Relaxed structures: Au3Ti on amorphous SiO2

The learned potential PET-MAD made the oxide and the electrode by melting and quenching. DFT then relaxed the atoms toward forces of 0.1 eV/Å.

A periodic stack of oxide and electrode (Au53O68Si34Ti18), relaxed in r2SCAN:
173
Lattice="10.5 0 0 0 10.5 0 0 0 25.2114" pbc="T T T"
Si 6.336 5.104 0.29
Si 3.59 6.208 0.39
O 8.713 2.848 0.486
O 2.735 4.866 0.765
Si 3.81 0.526 0.896
O 5.098 5.931 0.859
Si 0.103 7.393 0.879
O 8.984 7.553 0.932
O 5.141 10.065 0.887
O 0.383 5.803 0.986
O 7.731 10.25 0.987
O 3.116 7.533 1.151
O 2.502 10.13 1.186
O 0.656 3.125 1.254
O 7.522 5.259 1.39
Si 1.319 4.605 1.505
Si 9.681 2.611 1.762
O 3.934 1.677 2.047
Si 8.154 6.623 1.97
O 0.853 8.263 2.048
Si 2.417 8.724 1.966
O 9.579 1.045 2.278
Si 8.086 0.357 2.438
O 6.964 7.48 2.641
O 7.169 1.651 2.736
O 9.18 3.571 2.969
O 1.435 4.659 3.116
O 9.29 6.335 3.072
O 3.247 9.062 3.335
O 5.443 3.504 3.392
Si 4.241 2.338 3.512
O 7.73 9.777 3.617
O 3.212 6.559 3.825
Si 6.531 2.409 4.004
Si 7.061 8.323 4.018
O 2.866 2.761 4.241
Si 3.892 7.983 4.369
O 5.264 1.441 4.495
Si 1.664 3.821 4.484
Si 9.234 3.632 4.583
O 5.5 8.262 4.575
Si 9.431 6.588 4.653
O 0.255 3.083 4.913
O 0.481 7.019 4.939
O 7.78 2.875 5.012
O 8.194 7.625 5.004
Si 2.065 6.569 5.072
O 9.114 5.104 5.25
O 2.032 5 5.551
O 2.924 7.852 5.724
Au 8.527 0.08 6.686
Ti 7.714 2.444 7.563
Au 4.856 1.43 7.84
Au 5.659 4.28 7.78
Au 10.488 3.232 7.942
Au 2.898 3.606 8.05
Au 1.98 1.004 8.21
Au 8.249 5.135 8.236
Au 3.416 6.336 8.245
Au 6.428 9.585 8.166
Au 0.787 8.866 8.331
Ti 6.043 7.02 8.387
Au 3.69 9.15 8.359
Au 0.529 6.073 8.562
Au 8.676 7.853 8.679
Ti 9.81 0.654 8.786
Au 6.97 1.251 9.914
Ti 4.735 2.919 10.002
Ti 8.85 3.117 10.003
Ti 2.316 7.644 10.264
Au 5.233 5.63 10.469
Au 0.94 2.574 10.63
Au 2.562 4.816 10.646
Ti 8.043 6.065 10.826
Au 6.17 8.274 10.788
Au 1.74 10.242 10.784
Au 4.658 0.164 11.026
Au 9.419 0.616 11.315
Au 0.321 6.426 11.506
Au 6.696 3.519 11.681
Au 8.906 8.436 11.668
Au 3.333 2.507 12.174
Au 9.381 4.261 12.37
Ti 6.999 10.421 12.499
Au 3.092 6.724 12.653
Ti 1.066 8.716 12.91
Au 6.303 5.984 12.983
Ti 0.856 1.48 13.086
Ti 1.424 4.322 13.096
Au 3.114 0.035 13.395
Au 5.353 8.514 13.469
Au 8.356 2.051 13.564
Au 5.534 1.814 13.788
Ti 8.015 7.72 14.004
Au 9.513 10.138 14.025
Au 4.31 4.378 14.132
Ti 7.217 4.228 14.595
Au 9.781 5.291 14.88
Au 2.997 8.358 14.95
Au 2.525 2.49 15.072
Au 0.095 7.874 15.19
Ti 10.311 2.64 15.308
Au 2.027 5.725 15.253
Ti 5.228 10.239 15.43
Ti 4.858 6.425 15.641
Ti 1.298 10.476 15.607
Au 7.708 9.53 16.028
Au 7.23 1.783 16.235
Au 7.473 6.512 16.282
Au 5.867 4.205 16.964
Au 9.777 0.784 17.125
Au 4.552 1.81 17.088
Au 8.51 4.078 17.345
Au 5.604 8.359 17.342
Au 3.255 4.362 17.429
Au 0.629 4.113 17.48
Au 3.312 9.944 17.478
Ti 1.887 1.738 17.641
Au 3.107 7.112 17.595
Au 9.9 6.639 17.679
Au 0.827 8.922 17.847
O 7.261 10.103 19.451
O 9.11 1.469 19.758
O 1.538 1.77 19.815
O 6.448 7.226 19.89
O 6.68 2.274 20.181
O 4.13 2.511 20.162
Si 7.641 0.98 20.299
Si 6.799 8.762 20.306
O 1.181 5.648 20.368
Si 10.48 1.871 20.497
O 5.573 4.721 20.597
Si 2.801 2.056 20.93
Si 5.476 3.118 20.856
O 10.329 3.394 21.07
Si 6.248 6.111 21.112
O 5.745 9.455 21.402
Si 1.058 4.393 21.458
O 7.953 8.594 21.501
O 0.179 0.743 21.611
Si 1.4 6.712 21.625
O 2.897 7.277 21.593
O 2.277 3.359 21.733
O 7.684 5.649 21.74
O 7.662 0.616 21.913
O 3.128 0.817 21.901
O 0.443 7.967 21.968
O 5.35 6.908 22.218
Si 7.076 9.659 22.399
O 5.307 2.837 22.469
O 1.099 5.471 22.699
Si 3.954 7.52 22.791
Si 0.058 0.506 23.187
Si 3.042 0.053 23.336
O 7.697 2.909 23.264
Si 8.258 5.76 23.255
O 3.765 9.088 23.284
Si 10.138 8.208 23.362
O 8.947 7.172 23.459
O 9.572 9.743 23.465
O 1.474 10.459 23.7
O 10.143 1.944 23.795
Si 6.205 2.657 23.805
O 9.344 4.629 23.756
O 6.764 9.319 23.942
O 3.565 6.547 24.026
Si 9.038 3.079 24.127
O 6.938 5.768 24.172
O 3.633 0.992 24.546
O 6.255 1.21 24.465
O 0.599 7.939 24.647
O 5.829 3.636 25.045
Si 6.472 10.31 25.2

A periodic stack of oxide and electrode (Au53O68Si34Ti18), relaxed in r2SCAN:
173
Lattice="10.5 0 0 0 10.5 0 0 0 27.1281" pbc="T T T"
O 7.215 7.241 0.294
O 5.565 5.112 0.591
Si 3.647 8.219 0.596
Si 5.355 3.555 0.971
O 9.524 3.605 1.025
O 6.843 2.909 1.063
O 7.379 9.784 1.105
Si 0.421 4.441 1.162
Si 6.132 6.488 1.232
O 4.87 7.494 1.373
O 1.729 3.531 1.458
O 2.868 9.145 1.652
Si 8.28 2.922 1.829
O 8.692 1.385 2.1
O 2.743 1.268 2.153
O 4.364 3.422 2.261
Si 2.834 2.857 2.423
O 0.203 5.462 2.395
Si 8.089 10.417 2.405
O 6.914 6.107 2.603
O 9.274 9.405 2.82
Si 2.665 10.276 2.765
O 7.985 3.718 3.213
O 1.238 10.006 3.45
O 7.029 0.066 3.618
Si 7.549 5.176 3.775
Si 10.492 6.003 3.898
O 0.34 7.571 3.899
Si 10.471 9.119 3.861
O 3.792 10.196 3.918
O 2.454 3.212 3.955
O 8.935 5.814 4.352
O 4.88 7.217 4.525
O 6.37 4.991 4.89
O 1.084 5.299 4.873
O 0.146 1.63 5.016
Si 6.809 0.056 5.219
Si 2.271 4.25 5.182
Si 5.066 5.821 5.401
O 9.989 9.573 5.351
Si 3.954 0.057 5.483
O 3.709 4.94 5.498
O 5.409 0.822 5.583
O 6.63 9.005 5.7
Si 9.719 0.568 5.878
O 8.119 0.793 5.898
Si 5.276 8.111 5.875
O 2.669 0.88 6.003
Si 1.327 1.753 6.178
O 4.093 9.146 6.282
O 1.758 3.287 6.408
O 5.408 6.724 6.762
O 0.224 0.922 7.214
Au 5.626 2.474 8.171
Au 7.836 0.638 8.883
Au 8.2 3.433 8.956
Ti 10.484 0.662 9.31
Au 5.215 10.451 9.296
Au 0.473 3.346 9.37
Au 8.229 6.079 9.426
Au 8.897 8.703 9.45
Au 2.648 0.578 9.592
Au 3.312 3.295 9.64
Au 5.681 4.929 9.638
Au 0.56 6.048 9.675
Au 3.3 6.298 9.771
Au 1.157 8.722 9.822
Au 6.09 7.856 9.901
Ti 6.204 2.298 10.703
Ti 3.631 8.788 10.868
Au 8.905 1.94 11.3
Ti 7.149 10.096 11.286
Ti 9.408 4.603 11.401
Au 1.176 1.745 11.573
Ti 1.759 4.386 11.729
Au 9.628 7.165 11.905
Au 10.036 9.947 11.923
Ti 4.69 6.028 12.075
Au 4.7 0.559 12.227
Au 4.269 3.384 12.317
Au 6.904 4.446 12.254
Au 2.017 7.054 12.329
Au 5.552 8.384 12.675
Au 2.2 9.882 13.032
Au 7.303 1.244 13.492
Au 8.139 8.844 13.637
Ti 10.039 1.698 13.804
Au 0.048 4.397 13.836
Au 2.159 2.398 13.994
Ti 8.345 6.126 13.994
Ti 5.401 4.663 14.465
Au 2.765 5.239 14.468
Ti 3.459 7.847 14.46
Au 4.787 1.844 14.728
Au 8.047 3.501 14.85
Au 0.228 6.96 14.997
Au 5.968 7.159 15.1
Au 10.33 9.713 15.143
Au 6.204 10.025 15.437
Au 3.205 10.196 15.753
Ti 8.678 1.225 16.199
Ti 8.239 8.344 16.298
Au 1.013 1.378 16.362
Ti 2.95 3.348 16.412
Au 7.761 5.638 16.628
Au 5.68 3.435 16.742
Au 10.309 3.925 16.736
Ti 4.267 5.912 16.943
Au 2.181 7.776 16.867
Ti 4.811 8.56 17.213
Ti 10.054 6.544 17.714
Au 10.443 9.145 18.009
Au 7.345 10.291 18.03
Au 1.834 5.319 18.111
Au 3.274 1.074 18.172
Au 8.034 3.213 18.247
Au 6.917 7.621 18.573
Au 9.66 1.138 18.708
Ti 1.214 2.751 18.689
Au 6.069 5.112 19.037
Au 3.776 3.66 19.067
Au 5.82 1.798 19.165
Au 3.844 7.103 19.298
O 9.524 6.336 19.46
Au 4.993 9.69 19.554
Si 0.537 9.188 20.298
O 1.088 2.413 20.802
O 1.832 10.208 20.761
Si 10.154 6.442 20.925
O 0.729 7.666 20.98
O 0.417 5.029 21.266
O 9.806 9.716 21.294
Si 1.749 1.06 21.627
Si 0.374 3.543 21.835
O 9.392 2.985 22.014
O 8.935 6.604 21.994
O 3.064 1.776 22.273
O 6.817 2.693 22.569
O 3.786 6.996 22.645
O 6.58 7.606 22.811
Si 9.907 10.278 22.794
O 0.719 0.751 22.851
Si 8.342 2.226 22.971
O 3.708 4.367 23.047
O 8.583 0.659 23.089
O 1.264 3.462 23.182
Si 7.838 6.621 23.164
Si 2.822 3.024 23.316
O 7.129 5.199 23.428
Si 5.095 7.62 23.455
Si 3.624 5.806 23.804
Si 6.868 3.699 23.888
O 10.035 9.184 23.948
O 4.767 9.105 23.99
O 8.273 3.013 24.425
O 8.589 7.074 24.527
O 4.928 6.433 24.619
O 3.177 2.496 24.793
O 2.388 5.725 24.841
O 5.635 3.465 24.874
Si 9.694 8.114 25.093
O 5.166 0.848 25.292
Si 5.165 9.748 25.421
Si 4.631 2.345 25.477
O 0.576 7.42 25.496
O 6.65 9.248 25.779
Si 1.605 6.366 26.118
O 9.1 8.797 26.439
O 4.156 9.225 26.563
O 0.762 5.247 26.93
O 4.497 2.724 27.022
Si 7.586 8.76 26.995
O 2.652 7.103 27.107

A periodic stack of oxide and electrode (Au53O68Si34Ti18), relaxed in r2SCAN:
173
Lattice="10.5 0 0 0 10.5 0 0 0 27.8798" pbc="T T T"
O 5.474 1.761 0.093
O 8.51 8.755 0.537
Si 9.912 7.949 0.788
O 3.346 0.64 1.093
Si 7.05 9.207 1.058
O 0.303 9.058 1.507
Si 6.061 1.63 1.588
O 6.879 0.234 1.692
O 10.115 6.6 1.71
O 6.683 3.07 2.129
O 6.802 8.039 2.123
O 1.217 0.741 2.334
O 2.243 6.368 2.346
O 4.401 4.683 2.449
Si 2.818 1.045 2.599
O 4.76 1.914 2.661
Si 0.26 10.053 2.749
Si 0.691 6.005 2.792
Si 5.318 3.468 3.007
O 0.629 4.388 2.958
Si 3.621 5.972 3.122
O 9.299 0.138 3.231
O 2.437 2.499 3.309
O 4.7 7.165 3.275
Si 6.218 7.657 3.541
O 3.369 10.407 3.656
Si 1.069 3.16 3.937
O 0.841 9.275 4.039
O 10.193 2.347 4.261
O 7.129 6.544 4.32
O 0.311 6.593 4.254
O 6.36 9.007 4.435
Si 9.233 1.07 4.584
O 5.564 3.743 4.559
O 3.149 5.651 4.618
O 7.682 1.445 4.992
Si 3.663 10.367 5.252
O 4.804 1.05 5.407
O 1.631 3.626 5.397
Si 0.753 9.69 5.599
O 9.99 0.219 5.775
Si 2.54 4.867 5.881
Si 7.481 6.416 5.918
Si 0.176 6.745 5.856
Si 6.341 1.279 5.966
Si 6.029 9.024 6.031
O 4.392 9.075 5.985
O 2.183 10.408 5.972
Si 5.513 4.017 6.168
O 9.093 6.346 6.199
O 0.434 8.281 6.345
O 6.621 5.162 6.483
O 3.958 4.373 6.608
O 1.397 5.864 6.552
O 6.78 7.723 6.646
O 6.625 10.364 6.736
O 6.13 2.648 6.822
Au 1.085 0.712 9.156
Au 2.501 3.124 9.162
Au 3.426 8.397 9.248
Au 5.93 6.828 9.305
Au 3.933 0.612 9.383
Au 8.732 0.877 9.39
Au 8.131 8.673 9.374
Au 0.3 5.846 9.513
Au 10.176 3.183 9.575
Au 3.375 5.648 9.583
Au 0.486 8.58 9.585
Au 5.424 3.69 9.909
Au 7.994 4.934 10.023
Ti 5.755 9.216 10.576
Au 6.317 1.257 10.833
Ti 1.95 7.141 11.313
Ti 9.058 7.102 11.283
Ti 2.562 9.933 11.352
Ti 1.398 4.25 11.49
Au 3.45 2.349 11.722
Ti 8.439 2.647 11.73
Ti 5.78 5.699 11.657
Ti 8.513 10.155 11.71
Au 0.731 1.5 11.868
Au 4.205 7.962 12.361
Au 0.218 9.076 12.569
Au 7.027 8.018 12.667
Au 5.887 3.2 12.89
Au 3.425 5.229 12.866
Au 4.813 0.178 12.96
Au 8.058 5.169 12.997
Au 0.209 6.216 13.081
Au 10.29 3.505 13.56
Au 2.143 0.003 14.076
Ti 9.96 0.887 14.083
Ti 2.35 2.642 14.057
Au 7.46 10.375 14.142
Au 5.784 6.158 14.38
Au 7.931 2.53 14.746
Au 1.971 7.731 14.673
Au 4.582 8.557 15.026
Au 1.741 4.925 15.157
Au 4.531 3.962 15.383
Ti 7.651 7.962 15.358
Au 10.204 9.209 15.612
Au 4.061 1.276 15.704
Au 9.867 6.505 15.745
Au 7.564 4.898 16.049
Ti 10.023 3.694 16.32
Au 0.777 1.221 16.445
Ti 3.644 6.367 16.355
Ti 2.825 9.641 16.625
Au 6.186 10.074 16.596
Ti 8.644 0.602 16.845
Ti 6.191 2.44 16.82
Ti 2.578 3.218 17.139
Au 5.917 7.3 17.441
Au 1.119 5.535 17.854
Au 8.408 8.503 17.889
Au 8.402 2.977 18.324
Au 8.921 5.765 18.397
Au 2.64 7.716 18.427
Au 0.465 9.425 18.362
Au 6.325 4.78 18.612
Au 2.445 1.011 18.712
Au 3.709 5.238 18.779
Au 4.529 9.647 18.819
Au 6.759 0.836 18.982
Au 4.591 2.634 19.021
Au 0.552 3.141 19.026
Ti 9.602 0.911 19.491
Si 0.703 9.22 20.685
O 8.483 0.142 20.828
O 0.69 0.361 21.112
O 7.356 8.204 21.199
O 2.11 8.695 21.309
O 9.975 8.59 21.575
Si 8.494 9.287 21.691
O 5.805 5.979 21.787
O 3.236 6.367 21.753
O 4.774 8.435 21.855
Si 6.152 7.564 22.064
O 1.672 2.522 22.186
Si 3.235 7.948 22.152
O 3.919 3.945 22.384
Si 1.059 1.066 22.517
Si 4.406 5.486 22.472
Si 2.541 3.505 23.138
O 8.185 9.625 23.257
O 2.007 0.141 23.507
O 10.323 1.012 23.613
O 1.667 4.808 23.58
O 6.593 7.63 23.628
O 2.977 8.015 23.762
O 4.494 5.91 24.05
Si 7.456 8.754 24.402
O 2.881 2.71 24.505
Si 0.811 0.169 24.663
O 0.088 6.41 24.948
Si 3.661 7.042 24.876
Si 1.314 5.35 25.082
O 0.383 9.198 25.154
O 6.434 9.65 25.287
O 8.554 8.042 25.353
Si 10.129 7.823 25.63
O 2.538 6.223 25.707
O 1.148 1.204 25.874
Si 2.017 2.595 25.877
O 4.517 7.929 25.91
O 1.139 3.98 25.986
Si 5.256 9.299 26.345
O 4.181 0.014 26.5
O 3.081 2.425 27.074
O 10.438 7.599 27.195
Si 3.984 1.194 27.603
O 5.947 9.078 27.784
